Relaxed surfaces of NbGaZn2 (P4/mmm)

Miller indices refer to the conventional cell with roughly a = 3.9 Å, c = 3.9 Å. A slab's termination, or an adsorbate's site, needn't be the most stable one. Unless it was free, the lattice is the bulk crystal's, which may come from another functional.

A (111) slab (4 Ga, 4 Nb and 8 Zn atoms), relaxed in RPBE:
16
Lattice="5.5722 0 0 2.7861 4.9303 0 0 0 21.6758" pbc="T T F"
Zn 1.379 0.844 7.188
Zn 4.194 0.844 7.188
Ga 2.786 3.37 7.167
Nb 5.572 3.317 7.556
Ga 5.572 1.738 9.684
Nb 2.786 1.751 9.7
Zn 4.151 4.239 9.675
Zn 6.994 4.239 9.675
Nb 5.572 0.237 11.976
Ga 2.786 0.251 11.992
Zn 4.151 2.68 12.001
Zn 6.994 2.68 12.001
Nb 5.572 3.602 14.12
Zn 1.407 1.144 14.488
Zn 4.165 1.144 14.488
Ga 2.786 3.549 14.509

A (111) slab with CO added as an adsorbate (1 C, 4 Ga, 4 Nb, 1 O and 8 Zn atoms), relaxed in RPBE with the first 8 atoms held:
18
Lattice="5.5722 0 0 2.7861 4.9303 0 0 0 21.6758" pbc="T T F"
Zn 1.379 0.844 5.938
Zn 4.194 0.844 5.938
Ga 2.786 3.37 5.917
Nb 5.572 3.317 6.306
Ga 5.572 1.738 8.434
Nb 2.786 1.751 8.45
Zn 4.151 4.239 8.425
Zn 6.994 4.239 8.425
Ga 2.787 0.257 10.734
Zn 4.152 2.673 10.72
Zn 6.993 2.673 10.721
Nb 5.573 0.231 10.768
Nb 5.571 3.589 12.888
Zn 1.402 1.132 13.247
Zn 4.169 1.132 13.244
Ga 2.785 3.505 13.205
C 5.572 3.73 14.99
O 5.572 3.796 16.153
